Relaxed structures: Pm-3m SmRh(100) on Fm-3m Li3Sb(100)

9 cells of SmRh(100) on 5 of Li3Sb(100), with [001] along [01-3]; the film is strained by −0.8% and −0.8% in the plane and +0.8% along its normal. The learned potential PET-MAD placed the film on the substrate, for up to three pairs of terminations. DFT then relaxed up to 6 Å on each side of the interface, with the rest of the substrate held and the rest of the film rigid, and the same atoms of each slab alone.

The interface (105 Li, 36 Rh, 35 Sb and 36 Sm atoms), relaxed in r2SCAN+rVV10:
212
Lattice="4.6144 9.2287 0 -9.2287 4.6144 0 0 0 48" pbc="T T F"
Li 0.005 2.277 6.596
Li -4.61 6.891 6.596
Li 0.005 6.891 6.596
Li -4.61 11.506 6.596
Li 0.005 11.506 6.596
Sb -2.305 2.324 7.977
Sb -6.919 6.938 7.977
Sb -2.305 6.938 7.977
Sb 2.309 6.938 7.977
Sb -2.305 11.552 7.977
Li -4.61 4.6 8.284
Li 0.004 4.6 8.284
Li -4.61 9.214 8.284
Li 0.004 9.214 8.284
Li -4.61 13.829 8.284
Li -6.918 4.622 9.632
Li -2.304 4.622 9.632
Li 2.311 4.622 9.632
Li -2.304 9.237 9.632
Li 2.311 9.237 9.632
Li 0.002 2.304 9.67
Li -4.612 6.919 9.67
Li 0.002 6.919 9.67
Li -4.612 11.533 9.67
Li 0.002 11.533 9.67
Sb -0.002 0 11.275
Li -2.305 2.307 11.252
Sb -4.617 4.614 11.275
Sb -0.002 4.614 11.275
Li -6.92 6.921 11.252
Li -2.305 6.921 11.252
Li 2.309 6.921 11.252
Sb -4.617 9.229 11.275
Sb -0.002 9.229 11.275
Li -2.305 11.536 11.252
Li -4.614 2.307 12.861
Li 0 2.307 12.861
Li -6.921 4.614 12.861
Li -2.307 4.614 12.861
Li 2.307 4.614 12.861
Li -4.614 6.921 12.861
Li 0 6.922 12.861
Li -2.307 9.229 12.861
Li 2.307 9.229 12.861
Li -4.614 11.536 12.861
Li 0 0 14.492
Sb -2.307 2.307 14.492
Li -4.614 4.614 14.492
Li 0 4.614 14.492
Sb -6.921 6.921 14.492
Sb -2.307 6.922 14.492
Sb 2.307 6.922 14.492
Li -4.614 9.229 14.492
Li 0 9.229 14.492
Sb -2.307 11.536 14.492
Li -4.614 2.307 16.124
Li 0 2.307 16.124
Li -6.921 4.614 16.124
Li -2.307 4.614 16.124
Li 2.307 4.614 16.124
Li -4.614 6.921 16.124
Li 0 6.922 16.124
Li -2.307 9.229 16.124
Li 2.307 9.229 16.124
Li -4.614 11.536 16.124
Sb 0 0 17.755
Li -2.307 2.307 17.755
Sb -4.614 4.614 17.755
Sb 0 4.614 17.755
Li -6.921 6.921 17.755
Li -2.307 6.922 17.755
Li 2.307 6.922 17.755
Sb -4.614 9.229 17.755
Sb 0 9.229 17.755
Li -2.307 11.536 17.755
Li -4.614 2.307 19.387
Li 0 2.307 19.387
Li -6.921 4.614 19.387
Li -2.307 4.614 19.387
Li 2.307 4.614 19.387
Li -4.614 6.921 19.387
Li 0 6.922 19.387
Li -2.307 9.229 19.387
Li 2.307 9.229 19.387
Li -4.614 11.536 19.387
Li 0 0 21.018
Sb -2.307 2.307 21.018
Li -4.614 4.614 21.018
Li 0 4.614 21.018
Sb -6.921 6.921 21.018
Sb -2.307 6.922 21.018
Sb 2.307 6.922 21.018
Li -4.614 9.229 21.018
Li 0 9.229 21.018
Sb -2.307 11.536 21.018
Li -4.614 2.307 22.649
Li 0 2.307 22.649
Li -6.921 4.614 22.649
Li -2.307 4.614 22.649
Li 2.307 4.614 22.649
Li -4.614 6.921 22.649
Li 0 6.922 22.649
Li -2.307 9.229 22.649
Li 2.307 9.229 22.649
Li -4.614 11.536 22.649
Li -2.405 2.379 24.106
Li -2.371 6.843 24.247
Li -6.891 6.995 24.22
Sb -4.606 9.19 24.159
Sb -4.569 4.598 24.252
Sb -0.06 4.574 24.335
Sb 4.552 9.159 24.302
Sb 0.022 9.319 24.317
Li -2.196 11.559 24.267
Li 2.306 7.141 24.354
Li -0.062 2.165 25.767
Li -6.856 4.657 25.784
Li -4.637 6.969 25.877
Li -0.082 6.964 25.864
Li -6.827 9.293 25.853
Li -2.336 9.267 25.862
Li -4.591 11.211 25.913
Li -4.542 2.409 26.171
Li -2.477 4.589 26.152
Li 2.173 9.493 26.163
Li -4.575 13.438 27.174
Li 0.025 4.151 27.316
Sb -7.022 6.913 27.336
Sb -2.35 6.987 27.484
Sb 2.146 7.095 27.482
Sb -2.262 11.755 27.527
Li -0.067 9.041 28.07
Sb -2.311 2.534 28.19
Li -5.207 4.741 28.162
Li -2.957 9.461 28.497
Li -4.64 7.427 28.606
Li -0.219 6.194 28.678
Li -6.743 9.213 28.653
Li -4.8 11.411 28.693
Li 0.21 1.357 28.754
Rh 2.559 9.302 29.127
Rh -2.677 4.974 29.302
Rh -0.134 11.447 29.316
Rh -0.153 3.528 29.942
Rh -2.971 12.761 29.927
Rh -6.562 6.62 30.005
Rh -1.763 7.873 30.008
Rh 1.684 6.626 30.109
Rh -4.753 9.555 30.349
Sm -5.341 4.265 31.247
Sm 0.682 8.932 31.22
Sm -2.387 2.645 31.353
Sm -2.338 10.44 31.361
Sm -0.887 5.744 31.473
Sm -8.589 5.777 31.515
Sm -3.946 7.25 31.48
Sm -5.416 12.072 31.47
Sm -7.035 8.87 31.593
Rh -0.059 11.202 33.143
Rh -3.07 12.741 33.148
Rh -0.122 3.471 33.228
Rh -3.165 4.957 33.206
Rh -6.245 6.495 33.181
Rh 1.445 6.634 33.199
Rh -1.594 8.131 33.151
Rh 2.944 9.675 33.227
Rh -4.649 9.663 33.283
Sm -2.383 2.722 34.884
Sm -5.459 4.26 34.884
Sm -8.536 5.798 34.884
Sm -0.845 5.798 34.884
Sm -3.921 7.336 34.884
Sm -6.997 8.874 34.884
Sm 0.693 8.874 34.884
Sm -2.383 10.412 34.884
Sm -5.459 11.95 34.884
Rh -0.076 3.491 36.632
Rh -3.152 5.029 36.632
Rh -6.228 6.567 36.632
Rh 1.462 6.567 36.632
Rh -1.614 8.105 36.632
Rh -4.69 9.643 36.632
Rh 3 9.643 36.632
Rh -0.076 11.181 36.632
Rh -3.152 12.72 36.632
Sm -2.38 2.722 38.271
Sm -5.457 4.26 38.271
Sm -8.533 5.798 38.271
Sm -0.842 5.798 38.271
Sm -3.918 7.336 38.271
Sm -6.995 8.874 38.271
Sm 0.696 8.874 38.271
Sm -2.38 10.412 38.271
Sm -5.457 11.95 38.271
Rh -0.077 3.486 40.055
Rh -3.153 5.024 40.055
Rh -6.23 6.563 40.055
Rh 1.461 6.563 40.055
Rh -1.615 8.101 40.055
Rh -4.691 9.639 40.055
Rh 2.999 9.639 40.055
Rh -0.077 11.177 40.055
Rh -3.153 12.715 40.055
Sm -2.38 2.717 41.588
Sm -5.456 4.255 41.588
Sm -8.532 5.793 41.588
Sm -0.842 5.793 41.588
Sm -3.918 7.331 41.588
Sm -6.994 8.869 41.588
Sm 0.697 8.869 41.588
Sm -2.38 10.408 41.588
Sm -5.456 11.946 41.588

The strained slab of Pm-3m SmRh(100) alone (36 Rh and 36 Sm atoms), relaxed in r2SCAN+rVV10:
72
Lattice="4.6144 9.2287 0 -9.2287 4.6144 0 0 0 25.6" pbc="T T F"
Rh -0.103 3.518 7.094
Rh -3.179 5.056 7.094
Rh -6.255 6.594 7.094
Rh 1.435 6.594 7.094
Rh -1.641 8.132 7.094
Rh -4.717 9.67 7.094
Rh 2.973 9.67 7.094
Rh -0.103 11.208 7.094
Rh -3.179 12.746 7.094
Sm -2.41 2.749 8.317
Sm -5.486 4.287 8.317
Sm -8.562 5.825 8.317
Sm -0.872 5.825 8.317
Sm -3.948 7.363 8.317
Sm -7.024 8.901 8.317
Sm 0.666 8.901 8.317
Sm -2.41 10.439 8.317
Sm -5.486 11.977 8.317
Rh -0.102 3.518 10.107
Rh -3.179 5.056 10.107
Rh -6.255 6.595 10.107
Rh 1.436 6.595 10.107
Rh -1.641 8.133 10.107
Rh -4.717 9.671 10.107
Rh 2.974 9.671 10.107
Rh -0.102 11.209 10.107
Rh -3.179 12.747 10.107
Sm -2.409 2.75 11.757
Sm -5.485 4.288 11.757
Sm -8.562 5.826 11.757
Sm -0.871 5.826 11.757
Sm -3.947 7.364 11.757
Sm -7.024 8.902 11.757
Sm 0.667 8.902 11.757
Sm -2.409 10.441 11.757
Sm -5.485 11.979 11.757
Rh -0.102 3.519 13.505
Rh -3.178 5.057 13.505
Rh -6.254 6.595 13.505
Rh 1.436 6.595 13.505
Rh -1.64 8.133 13.505
Rh -4.716 9.672 13.505
Rh 2.974 9.672 13.505
Rh -0.102 11.21 13.505
Rh -3.178 12.748 13.505
Sm -2.406 2.75 15.144
Sm -5.483 4.288 15.144
Sm -8.559 5.826 15.144
Sm -0.868 5.826 15.144
Sm -3.945 7.365 15.144
Sm -7.021 8.903 15.144
Sm 0.67 8.903 15.144
Sm -2.406 10.441 15.144
Sm -5.483 11.979 15.144
Rh -0.103 3.515 16.928
Rh -3.179 5.053 16.928
Rh -6.256 6.591 16.928
Rh 1.435 6.591 16.928
Rh -1.641 8.129 16.928
Rh -4.718 9.667 16.928
Rh 2.973 9.667 16.928
Rh -0.103 11.205 16.928
Rh -3.179 12.743 16.928
Sm -2.406 2.745 18.461
Sm -5.482 4.283 18.461
Sm -8.558 5.822 18.461
Sm -0.868 5.822 18.461
Sm -3.944 7.36 18.461
Sm -7.02 8.898 18.461
Sm 0.67 8.898 18.461
Sm -2.406 10.436 18.461
Sm -5.482 11.974 18.461

The interface (105 Li, 36 Rh, 35 Sb and 36 Sm atoms), relaxed in r2SCAN+rVV10:
212
Lattice="4.6144 9.2287 0 -9.2287 4.6144 0 0 0 50.4" pbc="T T F"
Li 0.005 2.277 7.535
Li -4.61 6.891 7.535
Li 0.005 6.891 7.535
Li -4.61 11.506 7.535
Li 0.005 11.506 7.535
Sb -2.305 2.324 8.916
Sb -6.919 6.938 8.916
Sb -2.305 6.938 8.916
Sb 2.309 6.938 8.916
Sb -2.305 11.552 8.916
Li -4.61 4.6 9.223
Li 0.004 4.6 9.223
Li -4.61 9.214 9.223
Li 0.004 9.214 9.223
Li -4.61 13.829 9.223
Li 0.002 2.304 10.61
Li -6.918 4.622 10.571
Li -2.304 4.622 10.571
Li 2.311 4.622 10.571
Li -4.612 6.919 10.61
Li 0.002 6.919 10.61
Li -2.304 9.237 10.571
Li 2.311 9.237 10.571
Li -4.612 11.533 10.61
Li 0.002 11.533 10.61
Sb -0.002 0 12.215
Li -2.305 2.307 12.191
Sb -4.617 4.614 12.215
Sb -0.002 4.614 12.215
Li -6.92 6.921 12.191
Li -2.305 6.921 12.191
Li 2.309 6.921 12.191
Sb -4.617 9.229 12.215
Sb -0.002 9.229 12.215
Li -2.305 11.536 12.191
Li -4.614 2.307 13.8
Li 0 2.307 13.8
Li -6.921 4.614 13.8
Li -2.307 4.614 13.8
Li 2.307 4.614 13.8
Li -4.614 6.921 13.8
Li 0 6.922 13.8
Li -2.307 9.229 13.8
Li 2.307 9.229 13.8
Li -4.614 11.536 13.8
Li 0 0 15.431
Sb -2.307 2.307 15.431
Li -4.614 4.614 15.431
Li 0 4.614 15.431
Sb -6.921 6.921 15.431
Sb -2.307 6.922 15.431
Sb 2.307 6.922 15.431
Li -4.614 9.229 15.431
Li 0 9.229 15.431
Sb -2.307 11.536 15.431
Li -4.614 2.307 17.063
Li 0 2.307 17.063
Li -6.921 4.614 17.063
Li -2.307 4.614 17.063
Li 2.307 4.614 17.063
Li -4.614 6.921 17.063
Li 0 6.922 17.063
Li -2.307 9.229 17.063
Li 2.307 9.229 17.063
Li -4.614 11.536 17.063
Sb 0 0 18.694
Li -2.307 2.307 18.694
Sb -4.614 4.614 18.694
Sb 0 4.614 18.694
Li -6.921 6.921 18.694
Li -2.307 6.922 18.694
Li 2.307 6.922 18.694
Sb -4.614 9.229 18.694
Sb 0 9.229 18.694
Li -2.307 11.536 18.694
Li -4.614 2.307 20.326
Li 0 2.307 20.326
Li -6.921 4.614 20.326
Li -2.307 4.614 20.326
Li 2.307 4.614 20.326
Li -4.614 6.921 20.326
Li 0 6.922 20.326
Li -2.307 9.229 20.326
Li 2.307 9.229 20.326
Li -4.614 11.536 20.326
Li 0 0 21.957
Sb -2.307 2.307 21.957
Li -4.614 4.614 21.957
Li 0 4.614 21.957
Sb -6.921 6.921 21.957
Sb -2.307 6.922 21.957
Sb 2.307 6.922 21.957
Li -4.614 9.229 21.957
Li 0 9.229 21.957
Sb -2.307 11.536 21.957
Li -4.614 2.307 23.589
Li 0 2.307 23.589
Li -6.921 4.614 23.589
Li -2.307 4.614 23.589
Li 2.307 4.614 23.589
Li -4.614 6.921 23.589
Li 0 6.922 23.589
Li -2.307 9.229 23.589
Li 2.307 9.229 23.589
Li -4.614 11.536 23.589
Li -2.222 6.838 25.091
Li 2.204 6.959 25.141
Sb -4.606 13.827 25.148
Li -2.307 2.336 25.248
Sb -4.563 4.643 25.179
Sb -0.06 4.648 25.157
Li -6.867 6.944 25.19
Sb -4.657 9.211 25.226
Li -2.308 11.544 25.213
Sb 0.003 9.137 25.267
Li 2.084 4.637 26.691
Li -6.897 4.678 26.651
Li 0.023 11.522 26.747
Li -0.029 2.331 26.79
Li -4.498 6.903 26.845
Li -2.364 9.193 26.834
Li 2.479 9.156 26.841
Li -4.629 11.53 26.776
Li -2.221 4.594 27.012
Li -0.072 6.806 27.099
Li -5.252 9.223 28.116
Li -4.785 4.734 28.331
Sb -2.221 11.728 28.3
Sb -2.355 2.214 28.352
Sb -6.987 6.88 28.397
Li 0.488 9.155 28.429
Li -4.3 13.614 28.384
Sb 2.391 6.94 28.759
Sb -2.321 6.594 28.936
Li 0.609 4.614 29.012
Li -2.042 9.263 29.377
Li -0.195 1.936 29.555
Li -4.542 2.468 29.563
Li -4.239 10.865 29.641
Li -4.792 7.417 29.689
Sm -0.063 6.937 31.448
Sm -1.688 3.884 31.477
Sm 1.555 9.92 31.542
Sm -6.285 9.88 31.66
Sm -4.718 5.185 31.836
Sm -7.708 6.838 31.78
Sm -1.728 11.36 31.815
Sm -4.745 13.009 31.813
Sm -3.13 8.289 31.927
Rh -0.889 1.514 33.233
Rh -3.906 2.903 33.247
Rh 0.581 4.57 33.196
Rh 2.181 7.563 33.285
Rh -0.751 9.093 33.323
Rh -7.031 4.497 33.396
Rh -2.387 5.982 33.365
Rh -5.443 7.538 33.377
Rh -4.052 10.689 33.389
Sm -1.637 3.728 35.095
Sm -0.102 6.804 35.094
Sm -6.289 9.868 35.149
Sm 1.455 9.884 35.112
Sm -4.715 5.242 35.216
Sm -7.812 6.814 35.181
Sm -3.177 8.344 35.231
Sm -1.637 11.398 35.195
Sm -4.736 12.965 35.2
Rh -0.876 1.416 36.863
Rh -3.952 2.954 36.863
Rh -7.029 4.492 36.863
Rh 0.662 4.492 36.863
Rh -2.414 6.03 36.863
Rh -5.49 7.568 36.863
Rh 2.2 7.568 36.863
Rh -0.876 9.107 36.863
Rh -3.952 10.645 36.863
Sm -1.645 3.723 38.611
Sm -4.721 5.261 38.611
Sm -7.798 6.799 38.611
Sm -0.107 6.799 38.611
Sm -3.183 8.337 38.611
Sm -6.259 9.876 38.611
Sm 1.431 9.876 38.611
Sm -1.645 11.414 38.611
Sm -4.721 12.952 38.611
Rh -0.878 1.414 40.218
Rh -3.954 2.952 40.218
Rh -7.03 4.49 40.218
Rh 0.66 4.49 40.218
Rh -2.416 6.028 40.218
Rh -5.492 7.566 40.218
Rh 2.199 7.566 40.218
Rh -0.878 9.104 40.218
Rh -3.954 10.642 40.218
Sm -1.648 3.716 41.986
Sm -4.724 5.254 41.986
Sm -7.8 6.792 41.986
Sm -0.11 6.792 41.986
Sm -3.186 8.33 41.986
Sm -6.262 9.868 41.986
Sm 1.429 9.868 41.986
Sm -1.648 11.406 41.986
Sm -4.724 12.944 41.986
Rh -0.88 1.407 43.235
Rh -3.956 2.945 43.235
Rh -7.033 4.484 43.235
Rh 0.658 4.484 43.235
Rh -2.418 6.022 43.235
Rh -5.494 7.56 43.235
Rh 2.196 7.56 43.235
Rh -0.88 9.098 43.235
Rh -3.956 10.636 43.235

The strained slab of Pm-3m SmRh(100) alone (36 Rh and 36 Sm atoms), relaxed in r2SCAN+rVV10:
72
Lattice="4.6144 9.2287 0 -9.2287 4.6144 0 0 0 25.6" pbc="T T F"
Sm -1.663 3.701 6.963
Sm -4.743 5.234 6.963
Sm -7.817 6.773 6.964
Sm -0.127 6.778 6.964
Sm -3.206 8.312 6.964
Sm -6.282 9.851 6.963
Sm 1.408 9.855 6.964
Sm -1.67 11.389 6.964
Sm -4.746 12.929 6.963
Rh -0.899 1.392 8.511
Rh -3.975 2.931 8.511
Rh -7.052 4.466 8.512
Rh 0.639 4.468 8.512
Rh -2.437 6.005 8.511
Rh -5.512 7.544 8.512
Rh 2.178 7.545 8.511
Rh -0.899 9.082 8.512
Rh -3.977 10.62 8.511
Sm -1.668 3.698 10.401
Sm -4.745 5.236 10.401
Sm -7.821 6.774 10.401
Sm -0.13 6.775 10.401
Sm -3.206 8.312 10.401
Sm -6.283 9.851 10.401
Sm 1.408 9.851 10.401
Sm -1.669 11.389 10.401
Sm -4.745 12.927 10.401
Rh -0.899 1.391 12.086
Rh -3.976 2.929 12.086
Rh -7.052 4.467 12.086
Rh 0.639 4.467 12.086
Rh -2.438 6.005 12.086
Rh -5.514 7.544 12.086
Rh 2.177 7.544 12.086
Rh -0.899 9.082 12.086
Rh -3.976 10.62 12.086
Sm -1.669 3.698 13.834
Sm -4.745 5.237 13.834
Sm -7.821 6.775 13.834
Sm -0.131 6.775 13.834
Sm -3.207 8.313 13.834
Sm -6.283 9.851 13.834
Sm 1.408 9.851 13.834
Sm -1.669 11.389 13.834
Sm -4.745 12.927 13.834
Rh -0.901 1.389 15.441
Rh -3.978 2.927 15.441
Rh -7.054 4.465 15.441
Rh 0.637 4.465 15.441
Rh -2.439 6.003 15.441
Rh -5.516 7.541 15.441
Rh 2.175 7.541 15.441
Rh -0.901 9.08 15.441
Rh -3.978 10.618 15.441
Sm -1.671 3.691 17.208
Sm -4.747 5.229 17.208
Sm -7.824 6.767 17.208
Sm -0.133 6.767 17.208
Sm -3.209 8.305 17.208
Sm -6.286 9.844 17.208
Sm 1.405 9.844 17.208
Sm -1.671 11.382 17.208
Sm -4.747 12.92 17.208
Rh -0.904 1.383 18.457
Rh -3.98 2.921 18.457
Rh -7.056 4.459 18.457
Rh 0.634 4.459 18.457
Rh -2.442 5.997 18.457
Rh -5.518 7.535 18.457
Rh 2.173 7.535 18.457
Rh -0.904 9.073 18.457
Rh -3.98 10.611 18.457
